Relaxed structures from a DFT study of SiH2I adsorbed on Si/Ti-terminated Ti5Si3(0001)

They can include metastable forms and reference structures, such as a clean host or a free molecule. Learned potentials proposed many of the starting structures, and made any amorphous part.

A slab (H2ISi37Ti54, net moment 2.1 μB), relaxed in rev-vdW-DF2 with the first 48 atoms held:
94
Lattice="12.894 0 0 -6.447 11.1665 0 0 0 25" pbc="T T F"
Si 6.447 0.807 6
Si 2.525 1.458 6
Si 10.369 1.458 6
Ti 0 1.858 6
Ti 4.838 2.793 6
Ti 8.056 2.793 6
Si 0 4.529 6
Si 3.922 5.18 6
Si 8.972 5.18 6
Ti 6.447 5.58 6
Ti -1.609 6.515 6
Ti 1.609 6.515 6
Si 6.447 8.251 6
Si -2.525 8.902 6
Si 2.525 8.902 6
Ti 0 9.303 6
Ti -4.838 10.237 6
Ti 4.838 10.237 6
Ti 4.298 0 7.276
Ti 8.596 0 7.276
Ti -2.149 3.722 7.276
Ti 2.149 3.722 7.276
Ti -4.298 7.444 7.276
Ti 4.298 7.444 7.276
Ti 1.609 0.929 8.552
Ti 11.285 0.929 8.552
Ti 6.447 1.864 8.552
Si 3.922 2.264 8.552
Si 8.972 2.264 8.552
Si 0 2.915 8.552
Ti 4.838 4.651 8.552
Ti 8.056 4.651 8.552
Ti 0 5.586 8.552
Si -2.525 5.987 8.552
Si 2.525 5.987 8.552
Si 6.447 6.637 8.552
Ti -1.609 8.373 8.552
Ti 1.609 8.373 8.552
Ti 6.447 9.308 8.552
Si -3.922 9.709 8.552
Si 3.922 9.709 8.552
Si 0 10.36 8.552
Ti 4.298 0 9.829
Ti 8.596 0 9.829
Ti -2.149 3.722 9.829
Ti 2.149 3.722 9.829
Ti -4.298 7.444 9.829
Ti 4.298 7.444 9.829
Ti -1.58 6.536 11.049
Ti 1.579 6.535 11.047
Ti 0 9.269 11.036
Si 6.447 0.759 11.116
Si 2.55 1.47 11.083
Si 10.343 1.471 11.084
Ti 0 1.821 11.076
Ti 4.865 2.808 11.087
Ti 8.029 2.808 11.084
Si 0 4.499 11.134
Si 3.881 5.204 11.118
Si 9.012 5.203 11.118
Ti 6.447 5.549 11.085
Si 6.447 8.222 11.082
Si -2.555 8.92 11.095
Si 2.553 8.919 11.095
Ti -4.868 10.254 11.081
Ti 4.866 10.253 11.083
Ti 4.271 0.001 12.541
Ti 2.144 3.692 12.536
Ti 10.751 3.694 12.536
Ti 4.316 7.468 12.539
Ti 8.576 7.466 12.539
Ti 2.175 11.163 12.541
Ti 1.63 0.938 13.467
Ti 11.262 0.94 13.469
Ti 6.447 1.866 13.474
Ti 4.841 4.645 13.476
Ti 8.05 4.644 13.475
Ti -1.639 8.374 13.504
Ti 1.638 8.375 13.507
Ti 6.447 9.285 13.469
Ti -0.001 5.55 13.591
Si -2.531 5.984 13.587
Si 2.529 5.984 13.584
Si -0.001 10.348 13.577
Si 3.957 2.28 13.694
Si 8.938 2.278 13.689
Si 0 2.853 13.677
Si 6.446 6.596 13.691
Si -3.967 9.732 13.696
Si 3.968 9.733 13.701
Si -0.003 7.586 15.215
H 1.28 8.349 15.647
H -1.287 8.352 15.646
I 0.002 5.438 16.582

A slab (H2ISi37Ti54, net moment 2.7 μB), relaxed in rev-vdW-DF2 with the first 48 atoms held:
94
Lattice="12.894 0 0 -6.447 11.1665 0 0 0 25" pbc="T T F"
Si 6.447 0.807 6
Si 2.525 1.458 6
Si 10.369 1.458 6
Ti 0 1.858 6
Ti 4.838 2.793 6
Ti 8.056 2.793 6
Si 0 4.529 6
Si 3.922 5.18 6
Si 8.972 5.18 6
Ti 6.447 5.58 6
Ti -1.609 6.515 6
Ti 1.609 6.515 6
Si 6.447 8.251 6
Si -2.525 8.902 6
Si 2.525 8.902 6
Ti 0 9.303 6
Ti -4.838 10.237 6
Ti 4.838 10.237 6
Ti 4.298 0 7.276
Ti 8.596 0 7.276
Ti -2.149 3.722 7.276
Ti 2.149 3.722 7.276
Ti -4.298 7.444 7.276
Ti 4.298 7.444 7.276
Ti 1.609 0.929 8.552
Ti 11.285 0.929 8.552
Ti 6.447 1.864 8.552
Si 3.922 2.264 8.552
Si 8.972 2.264 8.552
Si 0 2.915 8.552
Ti 4.838 4.651 8.552
Ti 8.056 4.651 8.552
Ti 0 5.586 8.552
Si -2.525 5.987 8.552
Si 2.525 5.987 8.552
Si 6.447 6.637 8.552
Ti -1.609 8.373 8.552
Ti 1.609 8.373 8.552
Ti 6.447 9.308 8.552
Si -3.922 9.709 8.552
Si 3.922 9.709 8.552
Si 0 10.36 8.552
Ti 4.298 0 9.829
Ti 8.596 0 9.829
Ti -2.149 3.722 9.829
Ti 2.149 3.722 9.829
Ti -4.298 7.444 9.829
Ti 4.298 7.444 9.829
Ti -0.002 1.822 11.048
Ti -4.87 10.254 11.049
Ti 4.865 10.254 11.037
Si 6.449 0.778 11.084
Si 2.552 1.473 11.133
Si 10.34 1.474 11.094
Ti 4.871 2.812 11.076
Ti 8.028 2.81 11.082
Si 0 4.482 11.119
Si 3.898 5.196 11.084
Si 8.997 5.194 11.083
Ti 6.448 5.548 11.082
Ti -1.582 6.531 11.085
Ti 1.582 6.531 11.085
Si 6.447 8.217 11.095
Si -2.566 8.925 11.118
Si 2.565 8.925 11.116
Ti 0 9.272 11.085
Ti 4.319 0.019 12.537
Ti 8.585 0.023 12.541
Ti 2.177 3.731 12.536
Ti 10.716 3.726 12.539
Ti 4.312 7.423 12.541
Ti 8.585 7.417 12.539
Ti 11.269 0.952 13.503
Ti 6.45 1.84 13.469
Ti 4.82 4.665 13.468
Ti 8.075 4.662 13.47
Ti 0.003 5.593 13.477
Ti -1.601 8.372 13.476
Ti 1.606 8.371 13.475
Ti 6.459 9.283 13.506
Ti 1.645 0.949 13.592
Si -0.001 2.92 13.584
Si -3.919 9.705 13.585
Si 3.932 9.714 13.579
Si 3.978 2.297 13.677
Si 8.929 2.291 13.7
Si -2.49 6.007 13.689
Si 2.496 6.008 13.691
Si 6.449 6.587 13.7
Si 0.005 10.324 13.69
Si 6.331 11.1 15.215
H 6.304 9.608 15.648
H 11.474 0.656 15.651
I 1.746 1.009 16.584
